Relaxed structures from a DFT study of these cases:
- Mo(C6H6)2 adsorbed on a full inhibitor layer of bis(dimethylamino)dimethylsilane (bound by SiMe2(NMe2)2 + H* → SiC4H12N* + C2H7N; 1.8 per nm²) on amorphous Al2O3 with 7.2 OH per nm²
- the reaction Mo(C6H6)2 → Mo(C6H6)* + C6H6 at a full inhibitor layer of bis(dimethylamino)dimethylsilane (bound by SiMe2(NMe2)2 + H* → SiC4H12N* + C2H7N; 1.8 per nm²) on amorphous Al2O3 with 7.2 OH per nm²
- the reaction [C4H12NSi]* + Mo(C6H6)2 → [C4H12NSi]Mo(C6H6)* + C6H6 at a full inhibitor layer of bis(dimethylamino)dimethylsilane (bound by SiMe2(NMe2)2 + H* → SiC4H12N* + C2H7N; 1.8 per nm²) on amorphous Al2O3 with 7.2 OH per nm²
- Mo(C6H6)2 adsorbed on a full inhibitor layer of bis(dimethylamino)dimethylsilane (bound by SiMe2(NMe2)2 + H* → SiC4H12N* + C2H7N; 1.8 per nm²), less one molecule per cell, on amorphous Al2O3 with 7.2 OH per nm²
- the reaction Mo(C6H6)2 → Mo(C6H6)* + C6H6 at a full inhibitor layer of bis(dimethylamino)dimethylsilane (bound by SiMe2(NMe2)2 + H* → SiC4H12N* + C2H7N; 1.8 per nm²), less one molecule per cell, on amorphous Al2O3 with 7.2 OH per nm²
- the reaction [C4H12NSi]* + Mo(C6H6)2 → [C4H12NSi]Mo(C6H6)* + C6H6 at a full inhibitor layer of bis(dimethylamino)dimethylsilane (bound by SiMe2(NMe2)2 + H* → SiC4H12N* + C2H7N; 1.8 per nm²), less one molecule per cell, on amorphous Al2O3 with 7.2 OH per nm²

They can include metastable forms and reference structures, such as a clean host or a free molecule. Learned potentials proposed many of the starting structures, and made any amorphous part.

A slab (Al36C16H37MoNO61Si), relaxed in r2SCAN+rVV10 with the first 52 atoms held:
153
Lattice="10.3634 0 0 -0.0736 10.699 0 0 0 30" pbc="T T F"
H 0.559 4.656 6
H 9.607 0.713 6.199
H 5.632 10.403 6.731
O 0.467 5.129 6.829
O 9.748 10.666 6.761
H 9.216 6.821 7.071
O 5.081 10.394 7.52
H 5.85 3.325 7.611
H 1.074 0.032 7.696
O 8.667 6.339 7.703
O 9.895 2.857 7.856
O 7.309 9.059 7.923
O 7.394 1.112 8.008
O 5.21 2.731 8.013
O 2.407 3.369 8.13
Al 9.449 4.684 8.081
Al 1.776 5.05 8.104
O 2.843 6.349 8.106
Al 8.641 10.293 8.097
O 1.708 0.529 8.281
Al 1.059 2.227 8.485
Al 5.694 1.061 8.626
O 7.882 4.029 8.639
O 9.609 8.793 8.656
Al 8.473 2.212 8.85
Al 5.698 9.097 8.78
Al 8.071 7.672 8.858
O 3.776 9.044 9.201
Al 3.864 3.176 9.336
O 0.419 4.942 9.326
O 9.387 0.712 9.424
Al 3.141 7.388 9.432
O 4.031 1.361 9.509
O 6.329 7.542 9.528
Al 2.936 10.63 9.5
O 5.972 10.427 9.972
Al 6.879 4.149 10.114
O 0.801 2.328 10.245
O 5.134 4.168 10.174
Al 10.305 8.272 10.16
O 1.593 7.613 10.329
O 9.011 7.104 10.36
O 7.605 2.534 10.503
O 2.728 4.054 10.619
Al 0.226 0.58 10.739
O 4.096 6.629 10.674
Al 0.954 4.024 10.781
O 1.936 10.629 10.955
O 7.274 5.504 11.122
Al 5.875 6.843 11.183
O 9.971 9.604 11.252
Al 4.009 4.947 11.604
Al 5.908 10.118 11.641
Al 8.884 5.939 11.707
O 10.041 4.542 11.948
Al 8.027 1.808 12.08
Al 1.985 7.262 12.081
O 9.755 1.324 12.221
O 6.377 8.436 12.192
O 4.397 10.531 12.47
O 6.93 0.532 12.565
O 2.469 5.64 12.561
O 5.235 5.971 12.618
O 0.255 7.431 12.663
Al 2.562 10.375 12.706
O 4.523 3.561 12.758
Al 10.082 9.135 12.898
O 2.731 8.518 13.058
O 7.663 3.094 13.21
O 2.298 1.426 13.321
O 8.596 5.938 13.519
O 0.878 10.215 13.548
Al 0.408 1.198 13.715
Al 3.488 2.59 13.808
Al 6.02 3.318 13.776
Al 9.639 4.363 13.8
Al 7.055 8.486 13.873
Al 5.281 0.199 14.049
O 8.802 8.662 13.978
Al 2.266 5.35 14.308
Al 5.137 6.125 14.323
O 0.27 2.903 14.369
Al 9.974 7.023 14.429
O 5.054 1.892 14.482
O 0.542 5.488 14.502
H 1.208 3.256 14.67
O 2.617 3.726 14.793
O 6.482 7.143 14.841
O 6.568 9.971 14.776
O 6.05 4.699 14.893
O 3.501 6.562 14.857
Al 2.851 8.329 14.949
O 3.782 10 14.863
O 9.422 0.9 14.972
Al 7.626 5.64 15.192
O 1 8.011 15.177
O 8.648 4.158 15.355
Al 8.017 10.625 15.62
Al 9.073 2.511 15.806
H 3.676 10.429 15.806
O 8.918 6.773 15.917
H 0.917 8.047 16.14
O 7.538 1.553 16.281
H 8.665 7.631 16.319
H 2.049 1.574 16.452
H 1.39 10.602 16.637
O 2.924 8.386 16.748
O 8.509 9.427 16.787
H 6.868 1.85 16.902
H 2.103 5.955 16.896
C 2.077 0.684 17.094
H 4.33 2.147 17.111
H 5.901 9 17.235
N 3.456 0.233 17.258
O 9.906 2.731 17.332
H 2.521 3.579 17.497
H 0.219 2.118 17.621
H 4.954 5.865 17.632
H 7.32 6.508 17.584
H 8.179 9.469 17.686
C 4.289 1.296 17.796
C 1.787 5.572 17.855
Si 3.545 9.283 17.923
H 5.303 0.927 17.955
C 7.048 5.546 18.007
H 1.63 0.949 18.065
C 5.697 5.224 18.099
C 2.101 4.242 18.243
C 5.36 8.962 18.185
Mo 10.277 4.64 18.471
H 0.884 7.461 18.462
C 8.052 4.754 18.626
H 5.484 7.956 18.593
H 3.916 1.663 18.761
C 5.282 4.114 18.818
C 1.115 6.448 18.763
H 4.227 3.913 18.932
H 5.82 9.655 18.894
H 8.878 5.459 19.217
C 6.245 3.317 19.444
C 7.588 3.631 19.368
C 1.606 3.73 19.477
H 1.589 9.449 19.463
C 2.655 9.228 19.554
H 1.746 2.689 19.745
H 8.305 3.029 19.919
H 5.936 2.462 20.038
C 0.743 5.976 20.049
H 2.746 8.252 20.035
H 3.093 9.975 20.224
C 0.926 4.601 20.391
H 0.167 6.614 20.708
H 0.56 4.219 21.335

A slab (Al36C10H31MoNO61Si), relaxed in r2SCAN+rVV10 with the first 52 atoms held:
141
Lattice="10.3634 0 0 -0.0736 10.699 0 0 0 30" pbc="T T F"
H 0.559 4.656 6
H 9.607 0.713 6.199
H 5.632 10.403 6.731
O 0.467 5.129 6.829
O 9.748 10.666 6.761
H 9.216 6.821 7.071
O 5.081 10.394 7.52
H 5.85 3.325 7.611
H 1.074 0.032 7.696
O 8.667 6.339 7.703
O 9.895 2.857 7.856
O 7.309 9.059 7.923
O 7.394 1.112 8.008
O 5.21 2.731 8.013
O 2.407 3.369 8.13
Al 9.449 4.684 8.081
Al 1.776 5.05 8.104
O 2.843 6.349 8.106
Al 8.641 10.293 8.097
O 1.708 0.529 8.281
Al 1.059 2.227 8.485
Al 5.694 1.061 8.626
O 7.882 4.029 8.639
O 9.609 8.793 8.656
Al 8.473 2.212 8.85
Al 5.698 9.097 8.78
Al 8.071 7.672 8.858
O 3.776 9.044 9.201
Al 3.864 3.176 9.336
O 0.419 4.942 9.326
O 9.387 0.712 9.424
Al 3.141 7.388 9.432
O 4.031 1.361 9.509
O 6.329 7.542 9.528
Al 2.936 10.63 9.5
O 5.972 10.427 9.972
Al 6.879 4.149 10.114
O 0.801 2.328 10.245
O 5.134 4.168 10.174
Al 10.305 8.272 10.16
O 1.593 7.613 10.329
O 9.011 7.104 10.36
O 7.605 2.534 10.503
O 2.728 4.054 10.619
Al 0.226 0.58 10.739
O 4.096 6.629 10.674
Al 0.954 4.024 10.781
O 1.936 10.629 10.955
O 7.274 5.504 11.122
Al 5.875 6.843 11.183
O 9.971 9.604 11.252
Al 4.009 4.947 11.604
Al 5.904 10.112 11.635
Al 8.888 5.936 11.688
O 10.052 4.552 11.945
Al 8.017 1.803 12.077
Al 2 7.271 12.096
O 9.747 1.318 12.22
O 6.385 8.44 12.191
O 4.405 10.544 12.459
O 6.919 0.526 12.573
O 2.473 5.652 12.601
O 5.236 5.969 12.621
O 0.273 7.428 12.679
Al 2.578 10.382 12.708
O 4.503 3.562 12.75
Al 10.095 9.13 12.898
O 2.743 8.534 13.074
O 7.616 3.106 13.163
O 2.302 1.43 13.315
O 8.612 5.942 13.491
O 0.89 10.209 13.548
Al 0.425 1.196 13.704
Al 3.483 2.595 13.82
Al 5.996 3.34 13.754
Al 9.667 4.367 13.778
Al 7.068 8.509 13.871
Al 5.33 0.228 14.025
O 8.822 8.632 13.986
O 0.283 2.913 14.314
Al 5.111 6.161 14.324
Al 2.266 5.385 14.367
O 5.072 1.914 14.482
Al 9.973 7.041 14.452
H 1.225 3.26 14.645
O 0.525 5.482 14.575
O 2.608 3.74 14.789
O 6.496 7.144 14.8
O 6.613 9.994 14.786
O 3.817 10.058 14.846
O 6.019 4.716 14.896
O 3.5 6.607 14.896
O 9.457 0.895 14.966
Al 2.837 8.389 14.983
Al 7.609 5.624 15.051
O 1.004 7.98 15.22
O 8.599 4.124 15.274
Al 8.074 10.605 15.649
Al 9.133 2.515 15.771
H 3.774 10.483 15.78
O 8.873 6.648 15.931
H 0.955 7.821 16.186
O 7.669 1.527 16.387
H 8.641 7.462 16.427
H 2.424 1.907 16.612
H 1.677 0.292 16.749
O 2.94 8.572 16.746
H 6.865 1.81 16.826
O 8.509 9.351 16.76
O 10.143 2.992 17.101
C 2.38 0.991 17.213
H 4.77 2.194 17.235
N 3.707 0.377 17.316
H 5.996 8.957 17.287
Mo 0.04 5.183 17.611
H 8.785 9.515 17.662
C 4.651 1.324 17.895
H 0.047 2.483 17.867
H 2.68 6.487 17.88
Si 3.631 9.397 17.939
H 5.617 0.837 18.049
H 0.779 8.133 18.026
H 1.988 1.274 18.201
C 5.392 8.855 18.191
C 1.775 6.219 18.415
C 0.676 7.135 18.444
H 5.371 7.79 18.444
H 4.316 1.701 18.872
H 2.496 4.237 19.001
C 1.666 4.938 19.041
C 9.808 6.737 19.032
H 8.944 7.397 18.997
H 5.901 9.365 19.012
H 1.705 9.735 19.496
C 9.685 5.449 19.641
C 2.736 9.385 19.567
C 0.44 4.563 19.657
H 8.731 5.13 20.048
H 2.701 8.384 19.999
H 0.328 3.563 20.073
H 3.265 10.04 20.267

A slab (Al36C10H31MoNO61Si), relaxed in r2SCAN+rVV10 with the first 52 atoms held:
141
Lattice="10.3634 0 0 -0.0736 10.699 0 0 0 30" pbc="T T F"
H 0.559 4.656 6
H 9.607 0.713 6.199
H 5.632 10.403 6.731
O 0.467 5.129 6.829
O 9.748 10.666 6.761
H 9.216 6.821 7.071
O 5.081 10.394 7.52
H 5.85 3.325 7.611
H 1.074 0.032 7.696
O 8.667 6.339 7.703
O 9.895 2.857 7.856
O 7.309 9.059 7.923
O 7.394 1.112 8.008
O 5.21 2.731 8.013
O 2.407 3.369 8.13
Al 9.449 4.684 8.081
Al 1.776 5.05 8.104
O 2.843 6.349 8.106
Al 8.641 10.293 8.097
O 1.708 0.529 8.281
Al 1.059 2.227 8.485
Al 5.694 1.061 8.626
O 7.882 4.029 8.639
O 9.609 8.793 8.656
Al 8.473 2.212 8.85
Al 5.698 9.097 8.78
Al 8.071 7.672 8.858
O 3.776 9.044 9.201
Al 3.864 3.176 9.336
O 0.419 4.942 9.326
O 9.387 0.712 9.424
Al 3.141 7.388 9.432
O 4.031 1.361 9.509
O 6.329 7.542 9.528
Al 2.936 10.63 9.5
O 5.972 10.427 9.972
Al 6.879 4.149 10.114
O 0.801 2.328 10.245
O 5.134 4.168 10.174
Al 10.305 8.272 10.16
O 1.593 7.613 10.329
O 9.011 7.104 10.36
O 7.605 2.534 10.503
O 2.728 4.054 10.619
Al 0.226 0.58 10.739
O 4.096 6.629 10.674
Al 0.954 4.024 10.781
O 1.936 10.629 10.955
O 7.274 5.504 11.122
Al 5.875 6.843 11.183
O 9.971 9.604 11.252
Al 4.009 4.947 11.604
Al 5.888 10.106 11.632
Al 8.889 5.931 11.7
O 10.041 4.536 11.939
Al 8.015 1.816 12.088
Al 1.989 7.265 12.088
O 9.739 1.31 12.219
O 6.383 8.449 12.199
O 4.387 10.53 12.47
O 6.867 0.559 12.577
O 2.489 5.656 12.584
O 5.241 5.973 12.623
O 0.267 7.427 12.663
Al 2.554 10.39 12.688
O 4.529 3.56 12.751
Al 10.086 9.125 12.894
O 2.721 8.541 13.065
O 7.645 3.121 13.186
O 2.308 1.41 13.333
O 8.599 5.917 13.507
O 0.876 10.203 13.562
Al 0.39 1.187 13.729
Al 3.492 2.591 13.807
Al 6.016 3.338 13.781
Al 9.65 4.336 13.794
Al 7.071 8.503 13.886
Al 5.384 0.251 13.983
O 8.822 8.607 13.965
O 0.298 2.9 14.333
Al 2.268 5.382 14.345
Al 5.137 6.15 14.33
Al 9.963 7.025 14.445
O 5.068 1.906 14.483
O 0.531 5.486 14.481
H 1.237 3.249 14.635
O 2.628 3.745 14.765
O 6.497 7.148 14.824
O 6.62 9.998 14.785
O 9.394 0.907 14.944
O 6.05 4.716 14.914
O 3.513 6.616 14.871
Al 2.829 8.346 14.937
O 3.904 9.953 14.863
Al 7.649 5.621 15.105
O 1.017 7.946 15.242
O 8.662 4.127 15.354
Al 8.026 10.661 15.684
H 3.93 10.223 15.789
Al 9.186 2.507 15.887
O 8.867 6.734 15.937
H 1.035 7.685 16.191
H 8.578 7.583 16.333
O 7.597 1.58 16.366
H 0.916 4.993 16.64
O 2.953 8.574 16.763
O 8.387 9.41 16.83
H 3.378 1.239 16.951
H 7.021 1.799 17.099
H 3.193 4.053 17.144
H 4.914 0.417 17.329
O 10.178 2.387 17.274
H 9.078 9.574 17.476
H 0.312 3.128 17.633
C 1.384 5.159 17.601
H 0.653 10.693 17.629
C 3.878 0.563 17.651
C 2.658 4.613 17.901
H 5.305 8.297 17.955
Si 2.849 9.677 17.974
H 10.134 6.443 18.304
Mo 2.747 6.814 18.305
C 1.121 10.138 18.45
H 3.916 1.104 18.604
C 0.726 5.997 18.555
H 0.543 9.242 18.69
C 5.099 8.531 19.003
C 3.249 4.85 19.179
N 3.65 8.708 19.219
H 1.175 0.116 19.308
H 5.663 9.435 19.267
H 4.247 4.482 19.389
H 5.459 7.703 19.619
C 1.31 6.216 19.838
C 2.565 5.623 20.153
H 0.813 6.855 20.561
C 3.37 9.009 20.624
H 2.295 9.07 20.779
H 3.838 9.952 20.94
H 3.038 5.83 21.107
H 3.757 8.202 21.25
